Relaxed surfaces of Ra2Nb4O7 (I4/mmm)

Miller indices refer to the conventional cell with roughly a = 4.2 Å, c = 22.0 Å. A slab's termination, or an adsorbate's site, needn't be the most stable one. Unless it was free, the lattice is the bulk crystal's, which may come from another functional.

A (001) slab (4 Nb, 7 O and 2 Ra atoms), relaxed in r2SCAN:
13
Lattice="4.2044 0 0 0 4.2044 0 0 0 24.2046" pbc="T T F"
O 0 0 8.005
Ra 2.102 2.102 8.035
O 2.102 0 9.983
O 0 2.102 9.983
Nb 0 0 10.064
Nb 2.102 0 12.102
Nb 0 2.102 12.102
O 2.102 2.102 12.102
Nb 0 0 14.141
O 2.102 0 14.221
O 0 2.102 14.221
O 0 0 16.2
Ra 2.102 2.102 16.169
